Relaxed structures from a DFT study of a vacancy of Mo beside a vacancy of S in free-standing monolayer 2H-MoS2

They can include metastable forms and reference structures, such as a clean host or a free molecule. Learned potentials proposed many of the starting structures, and made any amorphous part.

A slab (Mo35S71, charge +1, net moment 5 μB), relaxed in r2SCAN+rVV10:
106
Lattice="19.0338 0 0 -9.5169 16.4837 0 0 0 19" pbc="T T F"
S 6.343 1.831 7.932
S 9.516 1.831 7.924
S 12.69 1.832 7.932
S -1.576 4.576 7.93
S 1.574 4.576 7.93
S 4.761 4.581 7.925
S 7.932 4.58 7.918
S 11.1 4.58 7.918
S 14.271 4.581 7.925
S -3.174 7.336 7.924
S -0.001 7.316 7.942
S 3.173 7.336 7.923
S 6.346 7.332 7.92
S 9.516 7.331 7.919
S 12.687 7.332 7.92
S -4.756 10.076 7.93
S -1.584 10.07 7.933
S 1.583 10.071 7.933
S 4.755 10.076 7.93
S 7.929 10.079 7.933
S 11.103 10.079 7.933
S -6.329 12.818 7.941
S -3.168 12.818 7.939
S -0.001 12.818 7.935
S 3.166 12.818 7.939
S 6.328 12.818 7.941
S -4.746 15.56 7.946
S -1.585 15.567 7.935
S 1.583 15.567 7.935
S 4.745 15.56 7.947
S 3.124 1.825 7.968
S 15.908 1.825 7.968
S 9.516 12.843 7.961
S -7.984 15.624 8.147
S 7.982 15.624 8.148
Mo 6.357 0.005 9.498
Mo 9.516 0.004 9.488
Mo 12.676 0.005 9.499
Mo -1.619 2.824 9.53
Mo 1.617 2.824 9.529
Mo 4.761 2.753 9.486
Mo 7.933 2.751 9.48
Mo 11.099 2.751 9.48
Mo 14.271 2.753 9.487
Mo -3.182 5.509 9.476
Mo -0.001 5.477 9.5
Mo 3.181 5.509 9.476
Mo 6.347 5.499 9.474
Mo 9.516 5.498 9.474
Mo 12.685 5.499 9.475
Mo -1.589 8.239 9.489
Mo 1.588 8.239 9.489
Mo 4.759 8.242 9.482
Mo 7.93 8.242 9.48
Mo 11.102 8.242 9.48
Mo 14.273 8.242 9.482
Mo -6.337 10.98 9.495
Mo -3.169 10.983 9.491
Mo -0.001 10.985 9.492
Mo 3.168 10.983 9.491
Mo 6.335 10.98 9.495
Mo 9.516 10.987 9.496
Mo -7.892 13.685 9.526
Mo -4.746 13.731 9.505
Mo -1.582 13.735 9.494
Mo 1.58 13.735 9.494
Mo 4.744 13.731 9.506
Mo 7.891 13.685 9.526
Mo -6.279 16.467 9.536
Mo 6.277 16.467 9.537
S -0.001 1.527 10.442
S 6.352 1.847 11.045
S 9.516 1.841 11.04
S 12.68 1.847 11.046
S 4.769 4.59 11.034
S 7.934 4.585 11.032
S 11.098 4.585 11.032
S 14.263 4.59 11.035
S -3.182 7.33 11.043
S -0.001 7.323 11.044
S 3.181 7.33 11.042
S 6.348 7.325 11.035
S 9.516 7.324 11.034
S 12.684 7.325 11.036
S -4.753 10.062 11.047
S -1.585 10.067 11.048
S 1.583 10.067 11.048
S 4.752 10.061 11.047
S 7.928 10.062 11.045
S 11.104 10.062 11.045
S -7.869 15.525 11.042
S 7.867 15.525 11.044
S 3.182 1.834 11.071
S 15.85 1.834 11.072
S -1.618 4.59 11.071
S 1.616 4.589 11.071
S -6.31 12.792 11.079
S -3.158 12.81 11.053
S -0.001 12.816 11.051
S 3.156 12.81 11.054
S 6.308 12.792 11.079
S 9.516 12.805 11.068
S -4.711 15.552 11.081
S -1.575 15.57 11.05
S 1.573 15.57 11.05
S 4.709 15.552 11.082

A slab (Mo35S71, charge +1, net moment 3 μB), relaxed in HSE06:
106
Lattice="18.902 0 0 -9.451 16.3696 0 0 0 19" pbc="T T F"
S 6.296 1.818 7.945
S 9.451 1.819 7.938
S 12.606 1.818 7.944
S -1.561 4.53 7.939
S 1.561 4.531 7.94
S 4.729 4.546 7.933
S 7.878 4.547 7.928
S 11.023 4.547 7.928
S 14.173 4.546 7.931
S -3.15 7.278 7.928
S 0 7.258 7.945
S 3.15 7.278 7.929
S 6.305 7.282 7.928
S 9.451 7.283 7.929
S 12.597 7.282 7.927
S -4.722 10.005 7.937
S -1.572 9.998 7.938
S 1.572 9.998 7.939
S 4.722 10.005 7.937
S 7.884 10.022 7.942
S 11.017 10.022 7.941
S -3.141 12.73 7.945
S 0 12.731 7.944
S 3.14 12.73 7.946
S -1.574 15.462 7.948
S 1.573 15.461 7.947
S 3.1 1.814 7.97
S 15.802 1.813 7.969
S -6.281 12.735 7.954
S 6.281 12.734 7.954
S 9.451 12.796 7.998
S -4.709 15.455 7.96
S 4.71 15.455 7.959
S -7.876 15.482 8.054
S 7.882 15.483 8.06
Mo 6.31 0.004 9.504
Mo 9.451 0.004 9.493
Mo 12.592 0.004 9.502
Mo 4.722 2.734 9.49
Mo 7.876 2.733 9.484
Mo 11.026 2.733 9.484
Mo 14.179 2.734 9.488
Mo -1.59 2.784 9.537
Mo 1.59 2.784 9.538
Mo 0 5.435 9.497
Mo 3.157 5.462 9.476
Mo 6.305 5.461 9.475
Mo 9.451 5.462 9.475
Mo 12.597 5.461 9.474
Mo 15.744 5.462 9.475
Mo -1.577 8.177 9.485
Mo 1.576 8.177 9.486
Mo 4.726 8.183 9.479
Mo 7.878 8.192 9.48
Mo 11.024 8.192 9.479
Mo 14.176 8.182 9.478
Mo -6.295 10.905 9.492
Mo -3.144 10.907 9.489
Mo 0 10.907 9.489
Mo 3.144 10.907 9.489
Mo 6.295 10.905 9.493
Mo 9.451 10.93 9.503
Mo -7.809 13.64 9.542
Mo -4.706 13.632 9.505
Mo -1.57 13.64 9.496
Mo 1.57 13.64 9.495
Mo 4.706 13.632 9.505
Mo 7.809 13.637 9.54
Mo -6.269 16.355 9.518
Mo 6.267 16.355 9.519
S 0 1.554 10.594
S 6.303 1.835 11.041
S 9.451 1.829 11.035
S 12.599 1.835 11.04
S 4.734 4.557 11.027
S 7.879 4.556 11.026
S 11.023 4.556 11.026
S 14.167 4.557 11.026
S -3.158 7.274 11.03
S 0 7.268 11.034
S 3.157 7.274 11.031
S 6.305 7.277 11.026
S 9.451 7.278 11.025
S 12.597 7.277 11.025
S -4.718 9.99 11.035
S -1.573 9.993 11.037
S 1.572 9.993 11.037
S 4.718 9.99 11.035
S 7.876 10.001 11.039
S 11.026 10.001 11.039
S -3.132 12.719 11.047
S 0 12.724 11.042
S 3.131 12.719 11.047
S -1.565 15.461 11.047
S 1.565 15.461 11.046
S 3.155 1.811 11.062
S 15.746 1.812 11.061
S -1.606 4.55 11.062
S 1.606 4.551 11.062
S -6.249 12.693 11.066
S 6.25 12.694 11.067
S 9.45 12.75 11.065
S -7.811 15.39 11.073
S -4.695 15.448 11.065
S 4.694 15.448 11.065
S 7.809 15.392 11.072

A slab (Mo35S71, charge +1, net moment 1 μB), relaxed in HSE06:
106
Lattice="18.902 0 0 -9.451 16.3696 0 0 0 19" pbc="T T F"
S 3.085 1.816 7.941
S 6.293 1.821 7.904
S 9.45 1.823 7.898
S 12.607 1.822 7.902
S 15.816 1.818 7.936
S -1.561 4.531 7.906
S 1.561 4.53 7.908
S 4.729 4.549 7.901
S 7.878 4.554 7.896
S 11.022 4.554 7.895
S 14.171 4.55 7.899
S -3.153 7.28 7.897
S 0 7.251 7.915
S 3.152 7.279 7.897
S 6.309 7.288 7.902
S 9.451 7.291 7.906
S 12.592 7.289 7.902
S -4.727 10.006 7.91
S -1.574 9.995 7.904
S 1.573 9.994 7.903
S 4.726 10.005 7.908
S 7.892 10.031 7.928
S 11.01 10.032 7.929
S -6.297 12.739 7.949
S -3.146 12.728 7.91
S 0 12.727 7.903
S 3.146 12.728 7.908
S 6.298 12.739 7.945
S -4.717 15.454 7.931
S -1.575 15.46 7.904
S 1.574 15.46 7.903
S 4.715 15.453 7.927
S 9.452 12.81 8.017
S -7.89 15.479 8.025
S 7.888 15.48 8.018
Mo 9.451 0.004 9.449
Mo 7.874 2.735 9.446
Mo 11.027 2.735 9.445
Mo 3.157 5.462 9.444
Mo 6.305 5.463 9.445
Mo 9.451 5.464 9.446
Mo 12.596 5.463 9.444
Mo 15.744 5.462 9.442
Mo 6.312 0.007 9.46
Mo 12.591 0.007 9.458
Mo 4.718 2.732 9.453
Mo 14.183 2.733 9.45
Mo -1.586 2.787 9.502
Mo 1.584 2.787 9.506
Mo 0 5.425 9.467
Mo -4.726 8.183 9.451
Mo -1.577 8.175 9.453
Mo 1.577 8.175 9.453
Mo 4.725 8.183 9.45
Mo 7.879 8.196 9.459
Mo 11.023 8.196 9.46
Mo -6.293 10.903 9.472
Mo -3.143 10.906 9.456
Mo 0 10.905 9.452
Mo 3.143 10.907 9.455
Mo 6.293 10.903 9.47
Mo 9.451 10.938 9.501
Mo -4.701 13.63 9.48
Mo -1.57 13.638 9.454
Mo 1.57 13.638 9.453
Mo 4.702 13.631 9.477
Mo -6.285 16.346 9.492
Mo 6.285 16.348 9.485
Mo -7.81 13.658 9.56
Mo 7.81 13.658 9.558
S -0.001 1.517 10.524
S 3.145 1.816 11.028
S 6.302 1.833 11.001
S 9.451 1.828 10.993
S 12.601 1.833 10.999
S 15.757 1.816 11.023
S -1.607 4.547 11.03
S 1.606 4.548 11.032
S 4.735 4.555 10.994
S 7.878 4.553 10.994
S 11.024 4.553 10.993
S 14.167 4.554 10.992
S -3.156 7.273 11
S 0 7.264 11
S 3.156 7.274 11
S 6.303 7.276 10.999
S 9.451 7.276 11.003
S 12.599 7.275 10.999
S -4.711 9.989 11.009
S -1.57 9.993 11.002
S 1.57 9.993 11.002
S 4.711 9.99 11.007
S 7.87 10.002 11.025
S 11.031 10.002 11.026
S -6.233 12.689 11.049
S -3.123 12.719 11.014
S 0.001 12.725 11.001
S 3.124 12.72 11.012
S 6.233 12.689 11.046
S -4.688 15.454 11.026
S -1.564 15.462 11.002
S 1.566 15.462 11.001
S 4.691 15.455 11.022
S 9.451 12.756 11.077
S -7.749 15.379 11.105
S 7.758 15.382 11.094

A slab (Mo35S71, net moment 2 μB), relaxed in HSE06:
106
Lattice="18.902 0 0 -9.451 16.3696 0 0 0 19" pbc="T T F"
S 3.136 1.833 7.876
S 6.316 1.828 7.931
S 1.573 4.549 7.921
S 4.738 4.569 7.933
S 7.886 4.558 7.948
S 3.154 7.288 7.944
S -4.711 9.986 7.942
S 11.012 10.018 7.947
S -6.257 12.706 7.917
S -3.115 12.711 7.93
S -7.718 15.408 7.856
S -4.639 15.438 7.902
S -1.55 15.457 7.942
S 9.463 1.826 7.959
S 12.618 1.829 7.985
S 15.793 1.789 8.034
S -1.591 4.503 7.983
S 14.176 4.54 7.99
S 11.03 4.553 7.965
S -3.151 7.262 7.96
S -0.003 7.258 7.961
S 6.307 7.293 7.954
S 9.449 7.288 7.957
S 12.597 7.276 7.96
S -1.565 9.986 7.951
S 1.575 9.996 7.959
S 4.719 10.004 7.968
S 7.873 10.028 7.967
S 0.01 12.722 7.955
S 3.138 12.726 7.973
S 6.248 12.714 7.986
S 9.436 12.801 7.977
S 1.577 15.459 7.966
S 4.726 15.46 8.008
S 7.862 15.425 8.078
Mo 1.595 2.755 9.443
Mo -6.253 16.346 9.385
Mo 6.324 0.003 9.48
Mo 9.451 0.002 9.505
Mo 12.577 0.003 9.529
S 0.002 1.158 9.486
Mo 4.722 2.734 9.458
Mo 7.876 2.737 9.493
Mo 11.026 2.737 9.517
Mo 0 5.431 9.504
Mo -3.158 5.467 9.529
Mo 3.159 5.468 9.481
Mo 6.308 5.466 9.491
Mo 9.451 5.467 9.505
Mo 12.594 5.465 9.519
Mo -4.723 8.182 9.503
Mo -1.576 8.174 9.506
Mo 1.576 8.175 9.503
Mo 4.723 8.183 9.506
Mo 7.879 8.201 9.507
Mo 11.023 8.201 9.501
Mo -6.287 10.902 9.48
Mo -3.138 10.903 9.491
Mo 0 10.902 9.504
Mo 3.138 10.903 9.517
Mo 6.287 10.902 9.527
Mo 9.451 10.947 9.503
Mo -4.689 13.625 9.465
Mo -1.565 13.636 9.493
Mo 1.565 13.636 9.515
Mo 4.689 13.626 9.542
Mo -7.791 13.658 9.48
Mo 7.79 13.658 9.522
Mo 14.18 2.733 9.551
Mo 17.308 2.753 9.565
Mo 6.252 16.346 9.62
S -7.867 15.427 10.924
S 3.108 1.788 10.973
S 6.284 1.828 11.024
S 1.59 4.505 11.025
S 4.726 4.541 11.02
S 7.872 4.553 11.045
S 0.003 7.257 11.047
S 3.151 7.263 11.049
S 6.305 7.276 11.049
S -4.719 10.004 11.04
S -1.576 9.995 11.05
S 11.029 10.029 11.041
S -6.25 12.715 11.02
S -3.139 12.726 11.036
S 9.466 12.803 11.027
S -4.729 15.46 10.998
S -1.578 15.459 11.043
S 9.439 1.825 11.051
S 12.586 1.827 11.078
S 15.768 1.833 11.131
S -1.571 4.548 11.088
S 11.015 4.558 11.062
S 14.164 4.568 11.077
S -3.154 7.288 11.065
S 9.452 7.288 11.051
S 12.594 7.293 11.055
S 1.565 9.986 11.058
S 4.712 9.987 11.066
S 7.891 10.02 11.06
S -0.01 12.722 11.054
S 3.116 12.712 11.078
S 6.259 12.708 11.09
S 4.64 15.438 11.105
S 7.721 15.413 11.144
S 1.549 15.457 11.066

A slab (Mo35S71, net moment 4 μB), relaxed in HSE06:
106
Lattice="18.902 0 0 -9.451 16.3696 0 0 0 19" pbc="T T F"
S 6.28 1.814 7.943
S 9.451 1.815 7.935
S 12.622 1.814 7.943
S 4.717 4.537 7.932
S 7.873 4.538 7.924
S 11.029 4.538 7.924
S 14.185 4.537 7.932
S -1.555 4.554 7.936
S 1.555 4.554 7.936
S -3.149 7.286 7.923
S 0 7.278 7.939
S 3.149 7.286 7.923
S 6.3 7.273 7.921
S 9.451 7.271 7.921
S 12.602 7.273 7.921
S -4.724 10.009 7.928
S -1.574 10.01 7.931
S 1.573 10.01 7.931
S 4.724 10.009 7.927
S 7.877 10.007 7.931
S 11.025 10.007 7.932
S -6.301 12.74 7.949
S -3.15 12.737 7.94
S 0 12.739 7.937
S 3.149 12.737 7.939
S 6.3 12.739 7.948
S -1.582 15.464 7.945
S 1.581 15.465 7.945
S 3.065 1.808 7.985
S 15.837 1.809 7.984
S 9.451 12.754 7.971
S -4.736 15.456 7.961
S 4.735 15.456 7.96
S -7.936 15.506 8.07
S 7.932 15.505 8.065
Mo 6.296 0.002 9.499
Mo 9.451 0.002 9.488
Mo 12.606 0.002 9.499
Mo 4.707 2.726 9.49
Mo 7.87 2.726 9.479
Mo 11.032 2.726 9.48
Mo 14.194 2.726 9.491
Mo -3.154 5.474 9.473
Mo 0 5.466 9.497
Mo 3.154 5.474 9.473
Mo 6.298 5.454 9.469
Mo 9.451 5.452 9.468
Mo 12.604 5.454 9.47
Mo -4.726 8.187 9.471
Mo -1.577 8.192 9.479
Mo 1.577 8.192 9.479
Mo 4.726 8.187 9.47
Mo 7.876 8.18 9.47
Mo 11.026 8.18 9.47
Mo -6.295 10.904 9.483
Mo -3.148 10.913 9.481
Mo 0 10.917 9.481
Mo 3.148 10.913 9.48
Mo 6.295 10.904 9.482
Mo 9.451 10.907 9.489
Mo -7.86 13.613 9.531
Mo -4.719 13.635 9.499
Mo -1.574 13.642 9.488
Mo 1.574 13.643 9.488
Mo 4.719 13.635 9.498
Mo 7.86 13.613 9.529
Mo -6.307 16.332 9.524
Mo 6.306 16.332 9.522
Mo -1.572 2.824 9.552
Mo 1.572 2.824 9.552
S 0 1.635 10.663
S 6.292 1.829 11.036
S 9.451 1.825 11.029
S 12.61 1.829 11.037
S 7.875 4.549 11.019
S 11.027 4.549 11.019
S 4.726 4.552 11.022
S 14.176 4.553 11.023
S -3.158 7.288 11.024
S 0 7.295 11.031
S 3.158 7.288 11.024
S 6.301 7.272 11.016
S 9.451 7.269 11.016
S 12.6 7.272 11.016
S -4.721 9.996 11.027
S -1.575 10.007 11.029
S 1.575 10.007 11.028
S 4.721 9.996 11.026
S 7.872 9.988 11.026
S 11.03 9.988 11.027
S -3.14 12.723 11.038
S 0 12.731 11.034
S 3.141 12.723 11.038
S -1.572 15.462 11.039
S 1.572 15.462 11.038
S 3.132 1.802 11.06
S 15.771 1.801 11.06
S -1.604 4.589 11.07
S 1.604 4.588 11.07
S -6.274 12.7 11.055
S 6.274 12.7 11.054
S 9.45 12.707 11.061
S -7.857 15.395 11.079
S -4.715 15.443 11.059
S 4.715 15.443 11.058
S 7.859 15.395 11.075

A slab (Mo35S71), relaxed in HSE06:
106
Lattice="18.902 0 0 -9.451 16.3696 0 0 0 19" pbc="T T F"
S -1.565 4.526 7.926
S 1.566 4.526 7.927
S -3.15 7.27 7.949
S 3.15 7.27 7.949
S 1.569 9.989 7.95
S -3.126 12.718 7.947
S -0.001 12.721 7.949
S 3.125 12.717 7.945
S -7.765 15.409 7.948
S 7.759 15.406 7.94
S -1.565 15.459 7.949
S 1.564 15.459 7.948
S 3.074 1.811 7.977
S 6.283 1.831 7.955
S 9.451 1.828 7.953
S 12.619 1.831 7.954
S 15.828 1.811 7.974
S 4.724 4.551 7.954
S 7.876 4.555 7.951
S 11.026 4.556 7.951
S 14.179 4.551 7.952
S 0 7.256 7.956
S 6.305 7.284 7.952
S 9.451 7.289 7.952
S 12.597 7.284 7.952
S -4.714 9.992 7.952
S -1.57 9.989 7.95
S 4.713 9.991 7.95
S 7.884 10.027 7.954
S 11.019 10.028 7.955
S -6.25 12.708 7.954
S 6.25 12.706 7.952
S 9.451 12.819 7.982
S -4.684 15.452 7.955
S 4.682 15.45 7.952
Mo 6.322 0.004 9.499
Mo 9.451 0.003 9.498
Mo 12.58 0.003 9.498
S 0.001 1.095 9.499
Mo 4.7 2.742 9.5
Mo 7.87 2.737 9.498
Mo 11.033 2.737 9.498
Mo 14.203 2.741 9.498
Mo -1.493 2.801 9.499
Mo 1.494 2.802 9.501
Mo 0 5.423 9.5
Mo -3.148 5.456 9.5
Mo 3.149 5.456 9.5
Mo 6.301 5.464 9.499
Mo 9.451 5.467 9.499
Mo 12.602 5.464 9.499
Mo -4.721 8.179 9.5
Mo -1.575 8.172 9.5
Mo 1.575 8.172 9.5
Mo 4.721 8.179 9.5
Mo 7.879 8.201 9.5
Mo 11.023 8.201 9.5
Mo -6.284 10.899 9.501
Mo -3.137 10.902 9.5
Mo 0 10.9 9.499
Mo 3.136 10.901 9.499
Mo 6.284 10.899 9.5
Mo 9.451 10.955 9.502
Mo -4.685 13.624 9.501
Mo -1.565 13.635 9.499
Mo 1.564 13.635 9.498
Mo 4.684 13.623 9.499
Mo -7.781 13.674 9.503
Mo 7.78 13.672 9.502
Mo -6.262 16.343 9.502
Mo 6.261 16.341 9.498
S 3.075 1.813 11.025
S 6.285 1.832 11.043
S 9.452 1.828 11.042
S 12.618 1.831 11.042
S 15.828 1.811 11.022
S 4.724 4.551 11.046
S 7.877 4.555 11.046
S 11.026 4.555 11.045
S 14.178 4.55 11.045
S 0 7.256 11.044
S 6.305 7.283 11.047
S 9.451 7.287 11.047
S 12.597 7.283 11.047
S -4.713 9.992 11.05
S -1.569 9.989 11.049
S 1.569 9.99 11.049
S 4.712 9.992 11.049
S 7.882 10.027 11.047
S 11.019 10.026 11.047
S 0 12.722 11.048
S 6.247 12.706 11.048
S 9.45 12.819 11.022
S -4.681 15.452 11.047
S -1.564 15.46 11.048
S 1.564 15.46 11.047
S 4.681 15.451 11.045
S -1.566 4.526 11.073
S 1.566 4.527 11.074
S -3.15 7.27 11.05
S 3.15 7.27 11.05
S -6.248 12.707 11.05
S -3.124 12.718 11.053
S 3.124 12.718 11.052
S -7.761 15.41 11.061
S 7.761 15.408 11.057

A slab (Mo35S71, charge -1, net moment 1 μB), relaxed in r2SCAN+rVV10:
106
Lattice="19.0338 0 0 -9.5169 16.4837 0 0 0 19" pbc="T T F"
S 3.145 1.824 7.944
S 6.344 1.841 7.948
S 9.517 1.839 7.947
S 12.69 1.841 7.947
S 15.889 1.822 7.945
S -1.585 4.53 7.945
S 1.585 4.53 7.945
S 4.763 4.587 7.95
S 7.934 4.591 7.945
S 11.1 4.591 7.945
S 14.271 4.587 7.95
S -3.17 7.317 7.94
S 0 7.293 7.949
S 3.17 7.318 7.94
S 6.35 7.341 7.946
S 9.517 7.348 7.946
S 12.684 7.341 7.946
S -4.746 10.065 7.943
S -1.58 10.053 7.943
S 1.579 10.053 7.943
S 4.745 10.065 7.943
S 7.938 10.109 7.947
S 11.096 10.109 7.947
S -6.298 12.808 7.947
S -3.147 12.805 7.94
S -0.001 12.804 7.942
S 3.146 12.804 7.939
S 6.297 12.808 7.947
S -7.823 15.546 7.948
S -4.705 15.56 7.944
S -1.571 15.561 7.941
S 1.57 15.561 7.94
S 4.705 15.56 7.944
S 9.517 12.923 7.972
S 7.825 15.546 7.951
Mo 6.378 -0.001 9.501
Mo 12.655 -0.001 9.5
S 0 1.109 9.505
Mo 1.592 2.734 9.501
Mo 17.443 2.734 9.501
Mo 4.754 2.755 9.501
Mo 7.931 2.758 9.5
Mo 11.103 2.758 9.5
Mo 14.28 2.755 9.501
Mo -3.175 5.497 9.5
Mo 0 5.452 9.5
Mo 3.175 5.497 9.5
Mo 6.35 5.507 9.5
Mo 9.517 5.511 9.5
Mo 12.683 5.507 9.5
Mo -4.752 8.239 9.5
Mo -1.584 8.223 9.5
Mo 1.584 8.223 9.5
Mo 4.751 8.239 9.5
Mo 7.934 8.268 9.5
Mo 11.1 8.268 9.5
Mo -6.327 10.983 9.5
Mo -3.157 10.976 9.5
Mo 0 10.971 9.5
Mo 3.156 10.976 9.5
Mo 6.326 10.983 9.5
Mo 9.517 11.045 9.5
Mo -4.715 13.723 9.5
Mo -1.573 13.726 9.5
Mo 1.573 13.726 9.5
Mo 4.714 13.723 9.5
Mo -7.843 13.793 9.5
Mo 7.843 13.792 9.501
Mo -6.285 16.475 9.5
Mo 0 16.482 9.5
Mo 6.284 16.473 9.502
S 9.517 12.922 11.029
S 3.145 1.823 11.057
S 6.345 1.841 11.054
S 9.517 1.839 11.053
S 12.689 1.841 11.053
S 15.889 1.823 11.057
S -1.585 4.532 11.056
S 1.585 4.531 11.056
S 4.763 4.587 11.051
S 7.934 4.591 11.055
S 11.1 4.591 11.055
S 14.271 4.587 11.051
S -3.17 7.318 11.06
S 0 7.293 11.05
S 3.17 7.318 11.06
S 6.35 7.341 11.054
S 9.517 7.348 11.054
S 12.684 7.341 11.054
S -4.746 10.065 11.057
S -1.58 10.053 11.057
S 1.579 10.053 11.057
S 4.745 10.065 11.057
S 7.938 10.108 11.053
S 11.096 10.108 11.053
S -6.298 12.808 11.054
S -3.147 12.804 11.061
S 0 12.804 11.058
S 3.146 12.804 11.061
S 6.297 12.807 11.054
S -7.827 15.546 11.05
S 7.82 15.544 11.055
S -4.705 15.56 11.057
S -1.571 15.561 11.06
S 1.57 15.561 11.06
S 4.703 15.559 11.057

A slab (Mo35S71, charge -1, net moment 3 μB), relaxed in r2SCAN+rVV10:
106
Lattice="19.0338 0 0 -9.5169 16.4837 0 0 0 19" pbc="T T F"
S 3.157 1.823 7.924
S 15.876 1.823 7.925
S -1.608 4.596 7.916
S 1.606 4.596 7.916
S -6.317 12.789 7.942
S 6.316 12.789 7.942
S 9.516 12.801 7.936
S -7.906 15.506 7.905
S -4.74 15.549 7.937
S 4.739 15.549 7.938
S 7.906 15.507 7.907
S 6.338 1.835 7.966
S 9.517 1.831 7.981
S 12.695 1.835 7.967
S 4.758 4.579 7.975
S 7.93 4.574 7.986
S 11.104 4.574 7.986
S 14.275 4.579 7.976
S -3.177 7.331 7.968
S 0 7.338 7.955
S 3.176 7.331 7.968
S 6.344 7.318 7.983
S 9.517 7.315 7.986
S 12.689 7.317 7.983
S -4.752 10.061 7.971
S -1.585 10.074 7.967
S 1.584 10.074 7.967
S 4.751 10.061 7.972
S 7.926 10.057 7.971
S 11.107 10.057 7.971
S -3.16 12.81 7.962
S 0 12.818 7.969
S 3.16 12.811 7.963
S -1.582 15.565 7.967
S 1.582 15.566 7.968
S -0.001 1.548 8.412
Mo -1.57 2.812 9.436
Mo 1.569 2.812 9.436
Mo 4.737 2.74 9.512
Mo 7.923 2.74 9.534
Mo 11.11 2.74 9.535
Mo 14.296 2.74 9.514
Mo -3.165 5.503 9.525
Mo 0 5.489 9.492
Mo 3.164 5.503 9.524
Mo 6.339 5.488 9.537
Mo 9.516 5.486 9.543
Mo 12.694 5.488 9.538
Mo -4.754 8.237 9.533
Mo -1.587 8.242 9.52
Mo 1.586 8.242 9.52
Mo 4.753 8.237 9.533
Mo 7.929 8.235 9.537
Mo 11.104 8.235 9.537
Mo -6.337 10.977 9.521
Mo -3.168 10.985 9.525
Mo 0 10.987 9.525
Mo 3.168 10.985 9.525
Mo 6.337 10.978 9.521
Mo 9.517 10.984 9.515
Mo -7.913 13.715 9.473
Mo -4.752 13.728 9.506
Mo -1.585 13.733 9.523
Mo 1.584 13.733 9.524
Mo 4.751 13.728 9.507
Mo 7.912 13.715 9.474
Mo -6.358 16.464 9.453
Mo -3.177 16.479 9.513
Mo 0 16.479 9.529
Mo 3.177 16.479 9.514
Mo 6.357 16.465 9.455
S -8.014 15.615 10.923
S 8.014 15.615 10.924
S 3.068 1.821 11.022
S 15.964 1.821 11.024
S 9.517 12.847 11.039
S -4.792 15.57 11.046
S 4.791 15.57 11.048
S 6.316 1.821 11.075
S 9.516 1.824 11.087
S 12.717 1.821 11.076
S -1.55 4.559 11.064
S 1.549 4.559 11.063
S 4.738 4.563 11.077
S 7.924 4.568 11.094
S 11.109 4.568 11.095
S 14.295 4.563 11.078
S -3.163 7.323 11.086
S 0 7.312 11.062
S 3.163 7.323 11.085
S 6.339 7.321 11.092
S 9.516 7.322 11.094
S 12.694 7.321 11.092
S -4.755 10.073 11.084
S -1.584 10.07 11.08
S 1.583 10.069 11.08
S 4.754 10.073 11.084
S 7.931 10.078 11.08
S 11.102 10.078 11.08
S -6.346 12.827 11.061
S -3.175 12.821 11.076
S -0.001 12.819 11.08
S 3.174 12.821 11.077
S 6.346 12.827 11.062
S -1.596 15.566 11.078
S 1.595 15.566 11.078

A slab (Mo35S71, charge -1, net moment 5 μB), relaxed in r2SCAN+rVV10:
106
Lattice="19.0338 0 0 -9.5169 16.4837 0 0 0 19" pbc="T T F"
S 3.158 1.803 7.928
S 6.346 1.83 7.941
S 9.517 1.83 7.944
S 12.687 1.831 7.943
S 15.874 1.803 7.931
S -1.595 4.599 7.916
S 1.594 4.6 7.915
S 7.931 4.579 7.944
S 11.102 4.578 7.945
S -3.178 7.343 7.938
S 3.176 7.343 7.937
S 6.346 7.329 7.944
S 9.516 7.328 7.946
S 12.687 7.329 7.945
S -4.753 10.073 7.942
S -1.583 10.073 7.942
S 1.582 10.073 7.942
S 4.752 10.074 7.942
S 7.93 10.079 7.946
S 11.103 10.078 7.946
S -6.32 12.808 7.938
S -3.159 12.813 7.94
S 0 12.818 7.942
S 3.158 12.814 7.941
S 6.319 12.808 7.939
S -4.744 15.551 7.94
S -1.583 15.565 7.943
S 1.582 15.565 7.944
S 4.743 15.551 7.942
S 4.759 4.581 7.951
S 14.274 4.58 7.953
S -0.001 7.324 7.951
S 9.516 12.841 7.955
S -7.926 15.547 7.982
S 7.923 15.547 7.984
S -0.001 1.401 9.505
Mo 4.767 2.738 9.498
Mo 7.931 2.744 9.499
Mo 11.101 2.744 9.5
Mo 14.265 2.738 9.501
Mo 1.702 2.846 9.499
Mo 17.33 2.847 9.501
Mo -3.179 5.527 9.5
Mo 0 5.486 9.5
Mo 3.178 5.527 9.499
Mo 6.347 5.497 9.499
Mo 9.516 5.495 9.5
Mo 12.686 5.497 9.5
Mo -4.758 8.248 9.5
Mo -1.591 8.247 9.5
Mo 1.589 8.247 9.499
Mo 4.757 8.248 9.499
Mo 7.93 8.246 9.5
Mo 11.102 8.246 9.5
Mo -6.334 10.982 9.5
Mo -3.166 10.986 9.5
Mo -0.001 10.988 9.5
Mo 3.164 10.986 9.5
Mo 6.333 10.982 9.5
Mo 9.516 10.996 9.5
Mo -7.893 13.717 9.5
Mo -4.739 13.724 9.499
Mo -1.581 13.733 9.499
Mo 1.58 13.733 9.5
Mo 4.738 13.724 9.501
Mo 7.892 13.716 9.501
Mo -6.321 16.449 9.499
Mo 6.319 16.448 9.501
Mo -3.164 16.482 9.499
Mo -0.001 16.482 9.5
Mo 3.163 16.482 9.501
S 4.759 4.581 11.047
S 14.274 4.581 11.049
S 0 7.324 11.048
S 9.517 12.841 11.046
S -7.924 15.546 11.017
S 7.923 15.546 11.019
S 3.159 1.803 11.069
S 6.346 1.831 11.057
S 9.516 1.83 11.056
S 12.686 1.831 11.059
S 15.874 1.803 11.071
S -1.594 4.601 11.085
S 1.594 4.6 11.083
S 7.931 4.578 11.054
S 11.101 4.579 11.055
S -3.177 7.343 11.062
S 3.176 7.343 11.061
S 6.346 7.329 11.054
S 9.516 7.328 11.054
S 12.687 7.329 11.055
S -4.753 10.074 11.058
S -1.583 10.073 11.058
S 1.582 10.073 11.058
S 4.751 10.073 11.058
S 7.93 10.078 11.054
S 11.103 10.078 11.054
S -6.32 12.808 11.062
S -3.16 12.813 11.059
S -0.001 12.818 11.057
S 3.158 12.813 11.059
S 6.318 12.807 11.063
S -4.744 15.552 11.058
S -1.584 15.565 11.056
S 1.581 15.565 11.057
S 4.742 15.551 11.06
